Relaxed point defects in Nb2C (P-3m1)

Each is one defect in a periodic cell, named by the atoms that it adds and removes. Nearby atoms may have rearranged, and its site needn't be the most stable one. Unless it was free, the lattice is the bulk crystal's, which may come from another functional.

Y in place of one C atom (C17Nb36Y), relaxed in r2SCAN:
54
Lattice="-9.3998 0 0 4.6999 -8.1405 0 0 0 9.9658" pbc="T T T"
C -3.208 -5.5 0.029
C 3.103 -5.451 0.049
C -4.739 -2.736 0.003
C 1.53 -2.727 0.049
C -6.367 -0.028 0.029
C -0.019 -5.437 0.053
C -1.636 -2.714 0.114
C -3.168 -0.06 0.113
Nb -1.655 -6.383 1.244
Nb -6.295 -3.635 1.231
Nb 1.521 -6.351 1.293
Nb -3.17 -3.635 1.258
Nb -0.04 -3.647 1.293
Nb -4.733 -0.928 1.259
Nb -1.615 -0.932 1.326
Nb -4.801 -6.19 1.467
Nb -7.761 -1.063 1.467
Nb 0.022 -7.259 3.706
Nb -3.153 -7.248 3.746
Nb -1.575 -4.493 3.706
Nb 1.617 -4.494 3.717
Nb 3.14 -7.242 3.789
Nb -4.695 -4.51 3.768
Nb -6.253 -1.811 3.768
Nb -3.134 -1.81 3.76
Nb -0.002 -1.8 3.789
C 0.07 -5.387 4.881
C -4.696 -8.138 5.025
C -6.246 -5.42 5.012
C -3.134 -5.418 4.953
C -7.817 -2.699 5.012
C -1.567 -2.711 5.004
C -6.259 -0.005 4.953
C -3.131 -0.002 5.003
C -4.678 -2.701 5.052
Nb -1.47 -6.276 6.051
Nb 1.566 -6.297 6.212
Nb 0.029 -3.636 6.212
Nb -4.678 -6.337 6.255
Nb -6.259 -3.614 6.285
Nb -3.101 -3.635 6.28
Nb -7.827 -0.883 6.255
Nb -4.698 -0.869 6.28
Nb -1.557 -0.899 6.267
Nb -2.439 -6.835 8.257
Nb 2.752 -7.126 8.607
Nb -0.096 -2.195 8.607
Nb 0.045 -7.23 8.763
Nb -4.715 -4.581 8.757
Nb -1.538 -4.486 8.763
Nb 1.549 -4.533 8.765
Nb -6.324 -1.793 8.757
Nb -3.168 -1.829 8.772
Y -4.273 -7.895 9.221
